Relaxed structures from a DFT study of the reaction SiH2Cl2(g) → SiH2Cl* + Cl* (dissociative adsorption; the two halves go to facing atoms of two dimer rows) at whichever two nearby dimer atoms give the lowest path (bare Ge and bare Ge) on clean Si(001)-2×1, with its top layer of Ge

They can include metastable forms and reference structures, such as a clean host or a free molecule. Learned potentials proposed many of the starting structures, and made any amorphous part.

A slab (Cl2Ge16H34Si97), relaxed in r2SCAN+rVV10 with the first 64 atoms held:
149
Lattice="15.3748 0 0 0 15.3748 0 0 0 27.5" pbc="T T F"
H 1.922 0.789 6
H 5.766 0.789 6
H 9.609 0.789 6
H 13.453 0.789 6
H 1.922 3.055 6
H 5.766 3.055 6
H 9.609 3.055 6
H 13.453 3.055 6
H 1.922 4.633 6
H 5.766 4.633 6
H 9.609 4.633 6
H 13.453 4.633 6
H 1.922 6.899 6
H 5.766 6.899 6
H 9.609 6.899 6
H 13.453 6.899 6
H 1.922 8.476 6
H 5.766 8.476 6
H 9.609 8.476 6
H 13.453 8.476 6
H 1.922 10.742 6
H 5.766 10.742 6
H 9.609 10.742 6
H 13.453 10.742 6
H 1.922 12.32 6
H 5.766 12.32 6
H 9.609 12.32 6
H 13.453 12.32 6
H 1.922 14.586 6
H 5.766 14.586 6
H 9.609 14.586 6
H 13.453 14.586 6
Si 1.922 1.922 6.968
Si 5.766 1.922 6.968
Si 9.609 1.922 6.968
Si 13.453 1.922 6.968
Si 1.922 5.766 6.968
Si 5.766 5.766 6.968
Si 9.609 5.766 6.968
Si 13.453 5.766 6.968
Si 1.922 9.609 6.968
Si 5.766 9.609 6.968
Si 9.609 9.609 6.968
Si 13.453 9.609 6.968
Si 1.922 13.453 6.968
Si 5.766 13.453 6.968
Si 9.609 13.453 6.968
Si 13.453 13.453 6.968
Si 0 1.922 8.327
Si 3.844 1.922 8.327
Si 7.687 1.922 8.327
Si 11.531 1.922 8.327
Si 0 5.766 8.327
Si 3.844 5.766 8.327
Si 7.687 5.766 8.327
Si 11.531 5.766 8.327
Si 0 9.609 8.327
Si 3.844 9.609 8.327
Si 7.687 9.609 8.327
Si 11.531 9.609 8.327
Si 0 13.453 8.327
Si 3.844 13.453 8.327
Si 7.687 13.453 8.327
Si 11.531 13.453 8.327
Si 3.897 0 9.686
Si 7.682 0.002 9.692
Si 11.582 0.001 9.689
Si 15.361 0 9.688
Si 3.857 3.843 9.684
Si 7.633 3.839 9.68
Si 11.546 3.84 9.678
Si 15.33 3.841 9.68
Si 3.893 7.688 9.687
Si 7.66 7.691 9.676
Si 11.572 7.688 9.683
Si 15.363 7.689 9.683
Si 3.862 11.531 9.684
Si 7.642 11.531 9.688
Si 11.548 11.533 9.681
Si 15.33 11.532 9.684
Si 9.587 3.833 10.95
Si 9.613 7.696 10.95
Si 1.946 0 10.965
Si 9.64 0.008 10.985
Si 1.9 3.844 10.966
Si 1.944 7.687 10.968
Si 1.904 11.531 10.965
Si 9.597 11.533 10.967
Si 5.794 0.001 11.123
Si 13.476 0.001 11.128
Si 5.739 3.842 11.12
Si 13.434 3.83 11.105
Si 5.786 7.688 11.126
Si 13.472 7.69 11.109
Si 5.745 11.53 11.123
Si 13.432 11.538 11.114
Si 9.549 5.761 12.245
Si 1.924 1.922 12.302
Si 9.615 1.937 12.328
Si 1.919 5.764 12.306
Si 1.928 9.61 12.304
Si 9.585 9.612 12.292
Si 1.924 13.452 12.302
Si 9.608 13.451 12.313
Si 5.77 1.923 12.519
Si 13.452 1.924 12.527
Si 5.766 5.76 12.517
Si 13.474 5.757 12.482
Si 5.775 9.614 12.523
Si 13.473 9.613 12.503
Si 5.768 13.453 12.519
Si 13.454 13.451 12.523
Si 11.429 5.785 13.656
Si 3.772 1.795 13.795
Si 11.466 1.799 13.829
Si 0.076 2.052 13.797
Si 7.758 2.062 13.812
Si 0.069 5.63 13.8
Si 7.77 5.633 13.774
Si 3.771 5.893 13.795
Si 3.777 9.477 13.798
Si 11.464 9.583 13.756
Si 0.081 9.738 13.796
Si 7.78 9.728 13.792
Si 0.077 13.321 13.796
Si 7.76 13.327 13.806
Si 3.771 13.58 13.795
Si 11.46 13.589 13.808
Ge 0.937 -0.001 14.605
Ge 8.622 0.008 14.608
Ge 2.908 3.845 14.608
Ge 0.936 7.682 14.603
Ge 2.914 11.527 14.609
Ge 10.534 11.58 14.646
Ge 10.555 3.825 14.672
Ge 8.304 7.674 14.9
Ge 10.805 7.651 15
Ge 3.319 0 15.409
Ge 11.004 -0.001 15.419
Ge 0.523 3.841 15.418
Ge 8.156 3.865 15.435
Ge 3.319 7.684 15.414
Ge 0.528 11.529 15.414
Ge 8.157 11.523 15.427
Cl 7.588 7.658 16.976
Si 11.75 7.192 17.124
H 13.184 7.569 17.173
Cl 11.685 5.124 17.38
H 11.02 7.783 18.266

A slab (Cl2Ge16H34Si97), relaxed in r2SCAN+rVV10 with the first 64 atoms held:
149
Lattice="15.3748 0 0 0 15.3748 0 0 0 27.5" pbc="T T F"
H 1.922 0.789 6
H 5.766 0.789 6
H 9.609 0.789 6
H 13.453 0.789 6
H 1.922 3.055 6
H 5.766 3.055 6
H 9.609 3.055 6
H 13.453 3.055 6
H 1.922 4.633 6
H 5.766 4.633 6
H 9.609 4.633 6
H 13.453 4.633 6
H 1.922 6.899 6
H 5.766 6.899 6
H 9.609 6.899 6
H 13.453 6.899 6
H 1.922 8.476 6
H 5.766 8.476 6
H 9.609 8.476 6
H 13.453 8.476 6
H 1.922 10.742 6
H 5.766 10.742 6
H 9.609 10.742 6
H 13.453 10.742 6
H 1.922 12.32 6
H 5.766 12.32 6
H 9.609 12.32 6
H 13.453 12.32 6
H 1.922 14.586 6
H 5.766 14.586 6
H 9.609 14.586 6
H 13.453 14.586 6
Si 1.922 1.922 6.968
Si 5.766 1.922 6.968
Si 9.609 1.922 6.968
Si 13.453 1.922 6.968
Si 1.922 5.766 6.968
Si 5.766 5.766 6.968
Si 9.609 5.766 6.968
Si 13.453 5.766 6.968
Si 1.922 9.609 6.968
Si 5.766 9.609 6.968
Si 9.609 9.609 6.968
Si 13.453 9.609 6.968
Si 1.922 13.453 6.968
Si 5.766 13.453 6.968
Si 9.609 13.453 6.968
Si 13.453 13.453 6.968
Si 0 1.922 8.327
Si 3.844 1.922 8.327
Si 7.687 1.922 8.327
Si 11.531 1.922 8.327
Si 0 5.766 8.327
Si 3.844 5.766 8.327
Si 7.687 5.766 8.327
Si 11.531 5.766 8.327
Si 0 9.609 8.327
Si 3.844 9.609 8.327
Si 7.687 9.609 8.327
Si 11.531 9.609 8.327
Si 0 13.453 8.327
Si 3.844 13.453 8.327
Si 7.687 13.453 8.327
Si 11.531 13.453 8.327
Si 3.896 0 9.684
Si 7.678 0 9.688
Si 11.584 -0.001 9.687
Si 15.362 0 9.686
Si 3.861 3.844 9.686
Si 7.638 3.843 9.686
Si 11.545 3.841 9.681
Si 15.331 3.843 9.682
Si 3.893 7.687 9.687
Si 7.661 7.687 9.678
Si 11.573 7.687 9.682
Si 15.363 7.687 9.685
Si 3.859 11.531 9.684
Si 7.637 11.533 9.684
Si 11.544 11.534 9.68
Si 15.328 11.533 9.68
Si 1.946 0.002 10.965
Si 1.903 3.848 10.967
Si 9.591 3.84 10.963
Si 1.944 7.688 10.97
Si 9.618 7.684 10.951
Si 1.9 11.533 10.962
Si 9.589 11.532 10.961
Si 9.639 15.372 10.974
Si 5.791 0.001 11.121
Si 13.477 -0.001 11.124
Si 5.743 3.848 11.125
Si 13.432 3.835 11.109
Si 5.785 7.686 11.127
Si 13.469 7.688 11.111
Si 5.742 11.528 11.123
Si 13.43 11.541 11.108
Si 1.924 1.925 12.301
Si 9.61 1.922 12.31
Si 1.925 5.767 12.31
Si 9.565 5.764 12.278
Si 1.916 9.614 12.302
Si 9.563 9.606 12.274
Si 9.605 13.446 12.311
Si 1.922 13.454 12.299
Si 5.764 1.923 12.516
Si 13.458 1.923 12.519
Si 5.773 5.764 12.53
Si 13.473 5.759 12.495
Si 5.771 9.611 12.522
Si 13.468 9.617 12.494
Si 5.761 13.453 12.516
Si 13.453 13.451 12.522
Si 11.45 5.769 13.719
Si 11.444 9.605 13.718
Si 3.77 1.8 13.796
Si 11.466 1.779 13.804
Si 7.757 2.045 13.799
Si 0.078 2.054 13.796
Si 0.074 5.631 13.798
Si 7.779 5.672 13.797
Si 3.775 5.903 13.805
Si 3.768 9.485 13.789
Si 0.068 9.746 13.795
Si 7.775 9.69 13.791
Si 0.076 13.323 13.795
Si 7.752 13.323 13.801
Si 3.768 13.585 13.794
Si 11.458 13.59 13.807
Ge 0.937 0 14.603
Ge 10.528 3.783 14.625
Ge 2.915 3.853 14.613
Ge 0.918 7.691 14.596
Ge 2.908 11.533 14.603
Ge 10.519 11.586 14.635
Ge 8.618 15.371 14.609
Ge 8.243 7.682 15.011
Ge 10.743 7.687 14.964
Ge 3.318 0.004 15.408
Ge 11.003 -0.001 15.414
Ge 0.527 3.843 15.416
Ge 8.16 3.852 15.407
Ge 3.294 7.7 15.408
Ge 0.524 11.533 15.413
Ge 8.145 11.51 15.403
Cl 11.653 7.696 16.961
Si 7.445 7.644 17.255
Cl 6.007 6.164 17.418
H 6.789 8.928 17.598
H 8.512 7.339 18.234
